Relaxed structures from a DFT study of these cases:
- an O vacancy near the interface of amorphous Al2O3 on amorphous InGa3Zn2O8
- an O vacancy with added 2 H near the interface of amorphous Al2O3 on amorphous InGa3Zn2O8

They can include metastable forms and reference structures, such as a clean host or a free molecule. Learned potentials proposed many of the starting structures, and made any amorphous part.

A periodic cell (Al52Ga30H2In10O157Zn20, charge +4), relaxed in r2SCAN:
271
Lattice="11 0 0 0 11 0 0 0 25.3497" pbc="T T T"
Ga 8.369 3.806 0.233
O 7.849 9.356 0.239
O 0.286 9.92 0.266
In 2.509 3.886 0.427
Zn 7.312 0.248 0.526
Zn 3.654 0.732 0.649
Ga 5.577 5.162 0.932
O 5.89 7.128 0.938
Ga 9.582 9.093 0.905
Ga 3.247 7.261 1.02
O 3.715 5.468 1.142
In 10.892 6.157 1.138
O 5.812 3.127 1.216
O 8.904 5.393 1.163
O 1.43 7.738 1.21
O 0.413 1.019 1.746
O 3.012 2.302 1.704
O 8.984 2.762 1.673
Zn 10.926 2.9 1.662
Zn 1.467 9.733 1.835
O 3.203 10.433 2.008
O 6.294 0.299 2.169
O 9.037 10.488 2.162
O 0.781 4.51 2.277
O 9.834 7.734 2.305
Ga 6.048 2.029 2.626
O 3.943 7.903 2.671
O 5.997 5.383 2.804
Zn 8.296 6.32 2.798
Ga 5.662 7.231 2.958
Ga 10.313 0.409 3.078
Zn 8.658 3.566 3.337
O 7.293 7.923 3.324
In 7.372 9.962 3.391
Ga 2.801 1.897 3.451
O 0.38 9.816 3.544
Ga 3.873 9.934 3.595
O 4.629 2.446 3.88
Zn 4.743 4.473 3.855
O 1.074 6.765 3.905
Ga 10.752 8.028 3.863
Ga 1.261 4.849 4.019
O 7.196 2.338 4.084
O 9.952 1.752 4.314
Zn 2.946 7.152 4.293
O 8.66 5.137 4.351
O 5.514 9.994 4.438
O 1.731 2.94 4.487
O 2.89 0.4 4.553
O 3.135 5.171 4.703
O 5.15 7.193 5.028
O 3.128 8.907 5.082
Zn 1.465 10.053 5.061
O 8.568 10.552 5.059
Ga 8.304 1.388 5.301
Ga 5.536 2.346 5.535
O 10.258 8.079 5.631
O 5.779 4.174 5.729
O 0.448 4.675 5.709
Zn 10.707 2.846 5.81
Ga 5.059 8.849 5.824
In 7.695 4.889 6.22
Zn 4.636 5.825 6.246
O 6.643 1.111 6.325
In 2.406 3.728 6.393
O 8.771 2.769 6.55
Zn 10.622 6.245 6.455
Zn 3.036 0.321 6.635
In 8.967 9.293 6.694
O 3.999 2.143 6.759
O 1.33 10.302 6.922
O 6.883 8.966 7.115
O 4.593 10.073 7.242
O 0.958 2.528 7.366
O 8.979 5.946 7.38
O 1.144 6.874 7.511
O 6.013 6.202 7.59
Ga 6.444 10.739 7.581
O 3.559 4.974 7.685
Ga 1.054 8.665 7.657
O 8.5 10.99 8.122
O 10.297 8.943 8.418
In 7.958 2.209 8.477
Ga 4.453 1.915 8.561
O 7.021 4.068 8.705
O 2.702 8.6 8.726
Ga 5.309 4.886 8.812
Zn 2.232 5.922 8.759
O 3.228 0.581 8.935
O 6.062 1.088 8.873
In 6.258 7.736 8.938
Ga 0.289 2.773 9.023
Zn 8.762 5.176 9.136
Ga 3.951 9.881 9.155
O 9.582 3.298 9.482
H 2.487 8.007 9.496
O 0.05 0.998 9.746
O 4.445 3.342 9.67
Ga 9.527 10.898 9.742
O 1.563 4.065 9.787
Ga 9.671 7.91 9.837
O 5.624 9.566 9.824
O 7.946 7.278 9.946
O 4.854 6.323 9.963
O 10.189 6.202 10.149
Zn 1.734 0.312 10.155
O 8.209 1.04 10.534
O 1.974 6.935 10.589
Zn 6.401 0.234 10.73
Ga 3.034 3.441 10.836
O 9.834 9.468 10.946
O 2.777 9.894 11.075
In 0.625 5.377 11.285
O 2.4 1.79 11.459
In 9.147 2.606 11.654
Ga 4.527 6.375 11.783
Zn 7.925 6.355 11.759
Ga 2.198 8.276 11.858
O 3.507 4.742 12.05
O 5.262 1.046 12.059
O 0.018 3.503 12.111
O 8.274 4.503 12.091
Zn 3.585 0.235 12.348
O 6.155 6.973 12.354
Ga 0.927 1.788 12.649
O 10.284 1.009 12.758
Ga 9.826 9.193 12.831
O 3.57 7.59 12.878
O 8.555 7.874 12.946
O 0.699 8.478 13.001
H 1.363 10.254 13.145
O 0.55 5.74 13.307
Ga 6.182 1.901 13.4
O 1.883 0.003 13.5
Ga 6.798 8.288 13.545
O 8.039 2.13 13.556
O 6.017 3.725 13.561
O 6.649 10.098 13.721
Zn 4.141 4.148 13.767
Al 7.855 4.142 13.79
O 1.443 2.817 14.004
Al 0.2 4.141 13.989
Al 0.72 7.163 14.298
O 9.755 10.059 14.44
Ga 9.466 0.968 14.58
O 9.532 4.026 14.591
O 7.533 5.672 14.73
Al 3.817 7.573 14.776
O 4.256 5.769 14.935
O 3.469 9.369 15.046
O 5.548 1.404 15.099
O 5.802 7.673 15.052
O 2.164 6.89 15.191
Al 2.118 10.506 15.28
Al 6.524 10.882 15.282
O 10.372 7.335 15.365
O 3.359 3.499 15.496
Al 5.922 5.842 15.587
O 0.911 4.386 15.749
Al 8.799 6.533 15.734
O 10.592 1.959 15.827
Al 1.558 2.588 15.796
Al 2.607 5.216 15.82
O 8.108 0.415 15.895
O 2.408 1.054 15.977
Al 9.986 9.044 15.988
O 0.736 9.695 16.027
O 8.3 8.267 16.055
Al 4.845 2.74 16.165
Al 9.781 3.551 16.391
O 5.88 4.176 16.417
O 5.815 9.844 16.489
Al 6.656 8.257 16.74
Al 4.162 9.389 16.727
O 9.035 5.198 16.908
O 8.125 2.888 16.962
O 4.128 7.679 16.985
O 6.759 6.418 17.144
Al 7.363 4.459 17.365
Al 8.045 1.225 17.484
O 2.948 10.256 17.527
O 2.673 5.355 17.567
O 4.413 2.004 17.66
O 1.649 2.634 17.724
Al 1.207 9.655 17.775
Al 2.788 1.09 17.901
Al 2.972 7.016 18.146
O 10.284 9.162 18.064
O 10.406 3.494 18.158
O 1.505 7.994 18.222
O 6.62 0.64 18.33
Al 1.337 4.381 18.36
O 1.025 0.266 18.547
O 9.469 0.843 18.462
Al 0.024 1.843 18.529
O 6.951 8.576 18.462
O 0.237 5.748 18.577
Al 9.571 5.085 18.936
Al 7.356 6.87 18.933
Al 10.863 7.455 18.943
O 9.108 6.898 19.04
O 7.595 4.83 19.077
Al 5.237 1.602 19.212
Al 9.552 10.277 19.334
Al 6.478 10.098 19.387
O 3.496 0.965 19.642
O 4.82 9.383 19.635
O 3.572 6.825 19.77
O 6.046 2.957 20.136
O 2.035 4.264 20.061
O 6.08 6.496 20.116
O 0.599 1.932 20.225
O 8.063 10.106 20.226
Al 1.114 0.18 20.459
Al 6.25 4.744 20.535
O 5.804 0.498 20.628
Al 5.004 7.873 20.645
O 2.232 9.762 20.58
O 9.88 4.727 20.658
O 0.287 7.522 20.663
O 10.565 10.349 20.74
Al 3.903 10.521 20.666
Al 3.058 5.532 20.837
Al 1.435 3.05 21.235
Al 6.664 1.859 21.48
O 4.489 4.675 21.458
Al 0.144 5.844 21.519
Al 1.833 8.165 21.522
O 6.311 8.661 21.658
O 1.89 6.267 21.924
O 3.695 8.157 21.917
Al 7.718 9.598 21.891
O 8.349 2.363 21.957
O 7.286 4.897 22.039
Al 8.977 4.224 22.135
O 2.804 2.459 22.248
O 1.124 0.426 22.26
O 0.517 3.989 22.369
O 4.024 10.923 22.489
Al 10.736 10.202 22.562
Al 4.229 3.414 22.682
O 9.211 9.072 22.697
O 9.896 6.024 22.773
O 7.222 0.103 22.876
O 5.718 2.474 22.853
Al 2.595 0.832 23.037
O 0.92 8.851 23.022
Al 8.569 1.39 23.448
Al 6.671 5.747 23.469
Al 9.336 7.481 23.504
Al 4.279 7.911 23.532
Al 5.492 10.75 23.499
O 5.119 6.419 23.68
O 10.067 0.5 23.86
O 9.346 3.75 23.944
Al 0.109 3.99 24.041
O 7.687 7.096 24.021
O 5.448 9.122 24.226
O 4.113 3.457 24.456
O 2.197 0.561 24.706
Al 5.797 2.601 24.748
O 2.938 8.037 24.687
O 6.701 4.519 24.821
Al 1.101 8.416 24.755
O 5.274 0.818 24.915
O 7.621 1.941 24.861
O 1 5.194 24.966
O 10.327 7.724 24.97
O 0.596 2.628 25.08
Al 6.678 8.135 25.066
Al 0.469 0.777 25.199

A periodic cell (Al52Ga30H2In10O157Zn20, charge +4), relaxed in r2SCAN:
271
Lattice="11 0 0 0 11 0 0 0 25.3497" pbc="T T T"
O 7.875 9.365 0.212
Ga 8.344 3.891 0.258
O 0.322 9.913 0.329
In 2.528 3.875 0.42
Zn 7.474 0.288 0.615
Zn 3.634 0.727 0.736
O 5.657 7.154 0.678
Ga 5.568 5.213 0.946
Ga 9.598 9.114 0.917
Ga 3.443 7.281 0.97
O 3.706 5.434 1.139
O 8.907 5.497 1.073
O 5.817 3.19 1.219
In 10.952 6.199 1.183
O 1.537 7.727 1.18
O 9.008 2.851 1.64
Zn 10.952 2.922 1.711
O 0.388 1.044 1.78
O 2.98 2.326 1.76
Zn 1.49 9.611 1.939
O 3.164 10.468 2.12
O 6.279 0.353 2.157
O 9.007 10.533 2.155
O 9.855 7.775 2.302
O 0.719 4.554 2.355
Ga 6.033 2.08 2.632
Zn 8.259 6.395 2.712
O 3.943 7.871 2.687
O 5.998 5.513 2.795
Ga 10.317 0.393 3.12
O 7.254 8.014 3.129
Zn 8.659 3.67 3.3
Ga 5.603 7.312 3.252
In 7.288 10.037 3.438
Ga 2.728 1.983 3.522
O 0.369 9.824 3.635
Zn 4.742 4.534 3.835
Ga 3.795 10.132 3.762
O 4.609 2.48 3.897
O 1.012 6.817 3.923
Ga 10.668 8.051 3.925
O 7.259 2.425 3.978
Ga 1.243 4.93 4.085
Zn 2.89 7.203 4.239
O 10.005 1.798 4.301
O 8.704 5.264 4.279
O 5.449 9.952 4.494
O 1.689 3.056 4.571
O 2.71 0.509 4.667
O 3.137 5.255 4.678
O 8.542 10.653 5.033
O 5.167 7.299 5.12
O 3.032 8.942 5.082
Ga 8.334 1.526 5.247
Zn 1.374 9.952 5.273
Ga 5.47 2.454 5.574
O 5.873 4.253 5.624
O 10.19 8.125 5.681
Zn 10.785 2.931 5.772
O 0.525 4.826 5.875
Ga 4.768 8.908 6.016
In 7.817 5.015 6.183
O 6.704 1.317 6.28
Zn 4.811 5.861 6.28
O 8.842 2.915 6.491
In 2.415 3.96 6.507
Zn 2.504 0.855 6.731
Zn 10.799 6.443 6.713
In 8.926 9.39 6.686
O 3.965 2.344 6.787
O 4.639 10.534 7.027
O 1.243 10.369 7.11
O 6.892 9.08 7.182
O 1.078 2.412 7.302
O 9.11 5.955 7.449
Ga 6.471 10.886 7.447
O 6.251 6.069 7.59
O 3.668 5.11 7.692
O 1.24 7.25 7.765
O 4.078 8.183 7.883
O 8.528 0.161 8.025
Ga 0.903 8.953 8.202
In 7.998 2.268 8.425
Ga 4.459 1.906 8.542
Zn 2.884 6.662 8.637
O 10.03 9.05 8.56
Ga 4.023 9.872 8.703
O 6.095 1.159 8.818
Ga 5.403 4.846 8.849
In 6.116 7.788 8.826
O 3.222 0.575 8.918
Ga 0.294 2.649 8.968
O 7.075 4.032 8.985
Zn 8.729 5.198 9.184
O 9.634 3.295 9.441
O 10.991 0.943 9.744
O 4.439 3.324 9.668
Ga 9.452 10.863 9.707
O 1.537 3.785 9.807
O 5.482 9.645 9.824
O 4.846 6.305 9.894
Ga 9.402 7.909 9.943
O 1.807 9.384 9.89
O 7.726 7.195 9.992
Zn 1.741 0.334 10.094
O 10.138 6.284 10.228
O 8.157 1.015 10.528
Zn 6.309 0.238 10.645
O 2.178 6.597 10.582
Ga 3.037 3.379 10.837
O 9.59 9.46 11.011
In 0.608 5.218 11.104
Ga 1.748 8.209 11.335
O 2.42 1.66 11.489
In 9.094 2.567 11.605
Ga 4.207 6.479 11.607
Zn 7.589 6.272 11.781
O 5.279 1.064 12.104
O 10.954 3.422 12.099
O 8.217 4.475 12.098
O 3.503 4.71 12.052
O 3.395 8.186 12.217
O 5.808 6.897 12.486
Ga 0.868 1.693 12.61
Zn 3.634 0.459 12.685
O 10.24 0.927 12.764
O 0.572 8.384 12.805
Ga 9.662 9.092 12.841
O 8.333 7.808 12.953
H 3.477 8.601 13.14
O 0.682 5.642 13.179
H 1.52 10.096 13.15
Ga 6.234 1.846 13.462
O 1.956 10.907 13.482
O 8.073 2.101 13.596
Ga 6.599 8.239 13.559
O 6.054 3.666 13.673
Zn 4.238 4.242 13.739
Al 7.88 4.094 13.802
O 6.514 10.033 13.818
O 1.434 2.731 13.946
Al 0.221 4.089 13.904
Al 0.801 7.094 14.131
O 9.715 9.975 14.44
Ga 9.437 0.894 14.575
O 9.565 4.049 14.583
O 3.465 9.145 14.667
O 7.549 5.613 14.757
O 5.497 1.336 15.116
O 4.282 5.767 15.074
O 2.18 6.816 15.159
O 10.421 7.26 15.182
O 5.852 7.607 15.212
Al 3.881 7.564 15.323
O 3.373 3.458 15.436
Al 2.338 10.316 15.384
Al 6.41 10.797 15.384
Al 5.978 5.766 15.645
Al 1.546 2.492 15.724
O 0.901 4.299 15.706
Al 8.898 6.43 15.654
O 10.592 1.9 15.809
Al 2.582 5.117 15.784
O 8.04 0.35 15.898
O 2.441 0.987 15.911
Al 10.059 8.939 15.9
O 0.79 9.581 15.988
Al 4.84 2.71 16.148
O 8.424 8.138 16.129
Al 9.833 3.517 16.363
O 5.911 4.104 16.465
O 5.759 9.723 16.612
Al 6.783 8.195 16.762
O 9.074 5.159 16.919
O 8.185 2.833 16.97
O 4.025 7.675 17.135
O 6.76 6.345 17.222
O 2.956 10.16 17.307
Al 7.409 4.388 17.386
Al 8.053 1.161 17.487
O 2.637 5.259 17.541
O 4.441 1.943 17.645
O 1.667 2.564 17.673
Al 4.409 9.313 17.662
Al 1.177 9.589 17.741
Al 2.803 1.048 17.829
O 10.319 9.115 18.1
O 10.477 3.472 18.151
Al 2.85 6.871 18.198
Al 1.294 4.305 18.347
O 1.507 7.972 18.299
O 6.656 0.545 18.378
O 9.523 0.807 18.416
O 1.082 0.203 18.505
Al 0.067 1.787 18.474
O 6.956 8.5 18.517
O 0.26 5.743 18.569
Al 9.603 5.053 18.938
Al 7.366 6.773 18.967
Al 10.845 7.435 18.997
O 7.641 4.738 19.104
O 9.111 6.848 19.102
Al 5.274 1.51 19.201
Al 9.617 10.277 19.334
O 4.716 9.325 19.417
O 3.496 0.862 19.574
Al 6.548 9.965 19.575
O 3.576 6.735 19.772
O 2.005 4.232 20.059
O 6.077 6.38 20.128
O 0.63 1.889 20.18
O 6.116 2.801 20.181
O 8.163 10.218 20.267
Al 1.163 0.154 20.441
Al 6.266 4.606 20.542
O 5.708 0.352 20.616
Al 4.994 7.752 20.577
O 2.257 9.736 20.577
O 9.942 4.699 20.659
O 0.296 7.472 20.715
O 10.634 10.301 20.736
Al 3.926 10.491 20.708
Al 3.07 5.446 20.856
Al 1.43 3 21.233
O 6.367 8.788 21.22
O 4.498 4.54 21.385
Al 1.84 8.162 21.534
Al 6.717 1.664 21.567
Al 0.187 5.8 21.566
O 3.757 8.237 21.829
O 1.95 6.256 21.947
Al 7.741 9.642 21.902
O 8.399 2.344 21.953
O 7.316 4.851 22.028
Al 8.989 4.193 22.085
O 1.129 0.438 22.249
O 2.807 2.425 22.238
O 0.554 3.966 22.388
O 3.998 10.923 22.518
Al 10.753 10.22 22.574
Al 4.253 3.343 22.667
O 9.217 9.075 22.711
O 7.111 0.115 22.771
O 9.909 5.958 22.823
O 5.734 2.408 22.87
O 0.946 8.865 23.035
Al 2.58 0.826 23.073
O 5.116 6.406 23.328
Al 6.676 5.748 23.418
Al 9.366 7.465 23.52
Al 4.304 7.909 23.459
Al 5.469 10.817 23.535
Al 8.813 1.73 23.578
O 10.118 0.549 23.915
O 9.373 3.585 23.927
O 7.676 7.123 23.956
O 5.533 9.113 24.043
Al 0.14 3.981 24.064
O 4.122 3.448 24.433
O 3 8.048 24.637
O 2.209 0.548 24.742
Al 5.788 2.583 24.771
O 6.705 4.566 24.801
Al 1.154 8.425 24.779
O 7.613 1.945 24.883
O 5.222 0.83 24.962
O 0.995 5.193 24.988
O 10.364 7.735 24.969
Al 6.691 8.176 25.027
O 0.643 2.632 25.106
Al 0.503 0.769 25.28

A periodic cell (Al52Ga30H2In10O157Zn20, charge +4), relaxed in r2SCAN:
271
Lattice="11 0 0 0 11 0 0 0 25.3497" pbc="T T T"
Ga 8.362 3.807 0.215
O 7.893 9.361 0.229
O 0.298 9.901 0.324
In 2.511 3.876 0.418
Zn 7.526 0.277 0.653
Zn 3.616 0.741 0.703
Ga 5.592 5.188 0.922
O 5.899 7.145 0.921
Ga 9.595 9.076 0.938
Ga 3.252 7.236 1.007
O 3.726 5.448 1.125
O 8.881 5.398 1.149
O 5.796 3.131 1.225
In 10.88 6.141 1.152
O 1.432 7.713 1.213
O 8.981 2.763 1.642
Zn 10.927 2.895 1.694
O 0.399 1.016 1.762
O 2.962 2.334 1.753
Zn 1.49 9.653 1.907
O 6.289 0.271 2.145
O 3.138 10.54 2.152
O 9.017 10.487 2.2
O 0.715 4.526 2.341
O 9.844 7.724 2.334
Ga 6.024 1.994 2.605
O 3.919 7.89 2.63
O 6.013 5.422 2.79
Zn 8.265 6.365 2.759
Ga 5.638 7.281 2.959
Ga 10.357 0.351 3.107
Zn 8.581 3.648 3.247
O 7.281 7.959 3.308
Ga 2.703 1.915 3.495
In 7.296 9.991 3.467
O 0.396 9.784 3.629
Zn 4.753 4.435 3.772
Ga 3.766 10.133 3.775
O 4.606 2.385 3.873
O 1.109 6.786 3.933
Ga 10.75 7.994 3.903
O 7.249 2.312 3.988
Ga 1.271 4.903 4.059
Zn 3.007 7.152 4.245
O 10.051 1.683 4.348
O 8.747 5.188 4.287
O 1.673 3.009 4.547
O 5.433 10.011 4.502
O 3.174 5.164 4.635
O 2.653 0.477 4.697
O 5.105 7.287 5.014
O 3.035 8.922 5.092
O 8.482 10.579 5.127
Ga 8.386 1.474 5.256
Zn 1.339 9.847 5.314
Ga 5.541 2.381 5.511
O 5.939 4.175 5.58
Zn 10.832 2.913 5.742
O 10.399 8.125 5.712
O 0.595 4.805 5.877
Ga 4.785 8.877 5.936
Zn 4.911 5.8 6.134
In 7.895 4.948 6.189
O 6.782 1.339 6.367
In 2.49 3.894 6.436
O 8.919 2.892 6.474
Zn 2.406 0.862 6.709
O 4.017 2.248 6.72
In 9.059 9.319 6.713
Zn 10.899 6.396 6.754
O 4.807 10.413 7.07
O 1.321 10.256 7.162
O 1.135 2.401 7.316
O 7.066 9.011 7.323
O 9.171 5.966 7.449
Ga 6.626 10.823 7.422
O 6.321 5.987 7.484
O 3.775 5.038 7.584
O 1.32 7.133 7.948
O 4.181 8.122 7.916
O 8.626 0.14 8.03
Ga 0.97 8.865 8.289
Ga 4.532 1.784 8.446
In 8.079 2.232 8.404
Zn 3.051 6.588 8.547
O 10.11 9.001 8.597
Ga 5.44 4.713 8.707
In 6.214 7.641 8.731
Ga 4.002 9.814 8.658
O 3.25 0.508 8.85
O 6.141 1.01 8.846
O 7.129 3.982 8.898
Ga 0.36 2.707 8.99
Zn 8.851 5.175 9.182
O 9.684 3.32 9.418
O 4.47 3.216 9.561
O 0.029 0.968 9.703
Ga 9.513 10.877 9.725
O 1.609 3.896 9.772
O 4.862 6.162 9.775
O 1.894 9.364 9.914
Zn 1.757 0.316 10.044
O 7.779 7.16 9.99
Ga 9.463 7.898 9.994
O 5.378 9.587 10.027
O 10.257 6.299 10.254
O 8.24 1.077 10.512
Zn 6.391 0.456 10.719
Ga 3.069 3.248 10.748
H 4.973 9.229 10.846
O 9.599 9.48 11.026
O 2.469 6.788 11.089
In 0.759 5.296 11.182
O 2.409 1.617 11.402
Ga 4.251 6.214 11.507
In 9.189 2.613 11.627
Ga 1.935 8.493 11.577
Zn 7.592 6.289 11.789
O 3.569 4.515 11.999
O 5.258 1.158 12.077
O 0.022 3.473 12.068
O 8.189 4.496 12.077
O 3.582 9.233 12.153
O 5.686 7.016 12.354
Zn 3.633 0.313 12.535
Ga 0.998 1.504 12.743
O 10.242 1.004 12.792
O 0.552 8.343 12.832
O 8.299 7.842 12.912
Ga 9.69 9.112 12.863
H 3.698 9.115 13.117
O 0.659 5.629 13.24
Ga 6.183 1.939 13.446
O 1.95 10.98 13.414
Ga 6.584 8.265 13.538
O 8.029 2.136 13.559
O 6.014 3.75 13.669
O 6.466 10.067 13.735
Zn 4.125 4.122 13.773
Al 7.867 4.112 13.787
Al 0.198 4.046 13.871
O 1.432 2.735 13.974
Al 0.718 7.091 14.153
O 9.689 10 14.448
Ga 9.439 0.942 14.567
O 9.543 4.029 14.557
O 7.526 5.654 14.714
O 4.239 5.726 15.027
O 5.508 1.381 15.112
O 2.161 6.842 15.091
O 5.769 7.616 15.131
O 3.469 9.287 15.083
Al 2.057 10.463 15.107
O 10.373 7.295 15.231
Al 3.83 7.488 15.259
Al 6.475 10.863 15.294
O 3.333 3.446 15.488
Al 5.946 5.75 15.603
O 0.862 4.305 15.726
Al 8.832 6.482 15.674
O 10.577 1.921 15.818
Al 1.514 2.493 15.772
Al 2.526 5.121 15.802
O 8.064 0.402 15.873
O 2.357 0.949 15.986
Al 10.007 8.986 15.961
O 0.745 9.637 15.993
O 8.338 8.193 16.077
Al 4.82 2.712 16.183
Al 9.828 3.557 16.361
O 5.885 4.118 16.462
O 5.821 9.796 16.514
Al 6.71 8.218 16.761
Al 4.163 9.443 16.828
O 8.162 2.871 16.948
O 9.042 5.188 16.891
O 4.032 7.696 17.053
O 6.728 6.376 17.169
Al 7.388 4.419 17.381
Al 8.034 1.21 17.47
O 2.611 5.337 17.541
O 2.94 10.237 17.639
O 4.382 1.958 17.666
O 1.634 2.594 17.713
Al 1.19 9.649 17.75
Al 2.752 1.059 17.917
O 10.266 9.146 18.051
O 10.423 3.49 18.162
Al 2.881 6.968 18.201
O 1.461 7.985 18.226
O 6.609 0.62 18.326
Al 1.298 4.339 18.374
O 9.451 0.832 18.457
Al 0.005 1.821 18.534
O 6.951 8.54 18.481
O 0.988 0.241 18.554
O 0.23 5.739 18.599
Al 9.569 5.067 18.964
Al 7.344 6.826 18.951
Al 10.836 7.447 18.968
O 7.613 4.793 19.09
O 9.094 6.873 19.072
Al 5.215 1.573 19.221
Al 9.551 10.269 19.331
Al 6.473 10.071 19.405
O 4.804 9.355 19.618
O 3.469 0.955 19.671
O 3.543 6.787 19.786
O 6.04 2.919 20.146
O 2.024 4.239 20.066
O 6.048 6.445 20.105
O 0.587 1.914 20.229
O 8.063 10.109 20.228
Al 1.11 0.16 20.467
Al 6.231 4.703 20.55
O 5.782 0.46 20.623
Al 4.997 7.844 20.638
O 2.223 9.741 20.6
O 9.883 4.699 20.68
O 0.283 7.501 20.683
O 10.559 10.33 20.744
Al 3.896 10.497 20.678
Al 3.044 5.499 20.864
Al 1.429 3.021 21.248
Al 6.657 1.808 21.494
O 4.478 4.637 21.463
Al 0.142 5.822 21.547
Al 1.827 8.15 21.542
O 6.329 8.622 21.604
O 1.887 6.252 21.948
O 3.699 8.144 21.915
Al 7.71 9.582 21.89
O 8.34 2.338 21.964
O 7.276 4.88 22.043
Al 8.959 4.194 22.141
O 1.112 0.415 22.271
O 2.797 2.429 22.262
O 0.532 3.976 22.386
O 4.018 10.9 22.503
Al 10.726 10.19 22.571
Al 4.224 3.379 22.689
O 9.203 9.062 22.701
O 9.891 6.011 22.792
O 7.199 0.098 22.863
O 5.713 2.442 22.863
O 0.911 8.842 23.04
Al 2.587 0.804 23.058
Al 8.557 1.365 23.458
Al 6.663 5.747 23.467
Al 9.335 7.474 23.517
Al 4.285 7.908 23.533
Al 5.475 10.771 23.547
O 5.103 6.403 23.661
O 10.055 0.476 23.887
O 9.343 3.722 23.937
O 7.678 7.098 24.016
Al 0.106 3.965 24.053
O 5.467 9.118 24.208
O 4.106 3.45 24.455
O 2.186 0.534 24.729
O 2.94 8.04 24.689
Al 5.773 2.575 24.769
O 6.698 4.513 24.816
Al 1.099 8.411 24.775
O 5.193 0.837 24.933
O 7.606 1.908 24.874
O 0.988 5.173 24.987
O 10.326 7.713 24.985
O 0.594 2.61 25.096
Al 6.7 8.16 25.071
Al 0.467 0.758 25.235
